Relaxed structures from a DFT study of gaseous AsMe2(NHMe); name: dimethyl(methylamino)arsine

They can include metastable forms and fragments. An ion may have rearranged or come apart. Learned potentials proposed many of the starting structures.

The neutral form of AsMe2(NHMe) (1 As, 3 C, 10 H and 1 N atoms, singlet), relaxed in ωB97X-D3(BJ):
15
pbc="F F F"
As -0.021 -0.559 1.232
C -1.302 0.877 0.852
H -1.31 1.57 1.708
H -1.039 1.44 -0.056
H -2.312 0.456 0.741
C 1.589 0.515 0.983
H 1.58 1.056 0.026
H 1.659 1.246 1.802
H 2.468 -0.144 1.019
C -0.181 -0.801 -1.642
N 0.027 -1.476 -0.371
H 0.513 0.05 -1.729
H -1.207 -0.412 -1.791
H 0.047 -1.487 -2.474
H -0.51 -2.329 -0.301

The cation of AsMe2(NHMe) (1 As, 3 C, 10 H and 1 N atoms, charge +1, doublet), relaxed in ωB97X-D3(BJ):
15
pbc="F F F"
As -0.38 -0.25 0.783
C -1.006 1.499 0.282
H -1.291 2.018 1.207
H -0.189 2.038 -0.221
H -1.885 1.42 -0.371
C 1.118 -0.059 1.973
H 1.833 0.654 1.536
H 0.745 0.316 2.936
H 1.591 -1.038 2.125
C -0.34 -0.982 -1.997
N 0.325 -0.956 -0.695
H 0.427 -0.947 -2.784
H -0.989 -0.104 -2.104
H -0.941 -1.896 -2.126
H 0.984 -1.714 -0.542

The neutral form of AsMe(NHMe) (1 As, 2 C, 7 H and 1 N atoms, doublet), relaxed in ωB97X-D3(BJ):
11
pbc="F F F"
As -0.914 0.025 0.966
C 0.592 0.85 1.908
H 0.937 1.745 1.384
H 1.418 0.141 1.993
H 0.269 1.137 2.91
C -0.658 -0.82 -1.738
N 0.033 -0.372 -0.543
H 0.008 -1.423 -2.363
H -1.052 0.004 -2.347
H -1.5 -1.454 -1.449
H 0.866 0.168 -0.72

The cation of AsMe(NHMe) (1 As, 2 C, 7 H and 1 N atoms, charge +1, singlet), relaxed in ωB97X-D3(BJ):
11
pbc="F F F"
As -0.55 -0.433 1.032
C 0.664 0.749 1.938
H 1.3 1.321 1.263
H 1.278 0.142 2.611
H 0.069 1.425 2.56
C -0.711 -0.781 -1.775
N -0.1 -0.131 -0.61
H 0.054 -1.327 -2.329
H -1.157 -0.024 -2.421
H -1.483 -1.476 -1.443
H 0.636 0.534 -0.827

The anion of AsMe(NHMe) (1 As, 2 C, 7 H and 1 N atoms, charge -1, singlet), relaxed in ωB97X-D3(BJ):
11
pbc="F F F"
As 0.686 0.935 1.289
C -1.289 0.854 0.895
H -1.673 -0.166 0.782
H -1.554 1.429 -0.001
H -1.802 1.31 1.75
C 0.884 -1.09 -0.736
N 1.322 0.244 -0.379
H 1.365 -1.432 -1.668
H -0.208 -1.197 -0.872
H 1.171 -1.777 0.066
H 1.099 0.89 -1.126
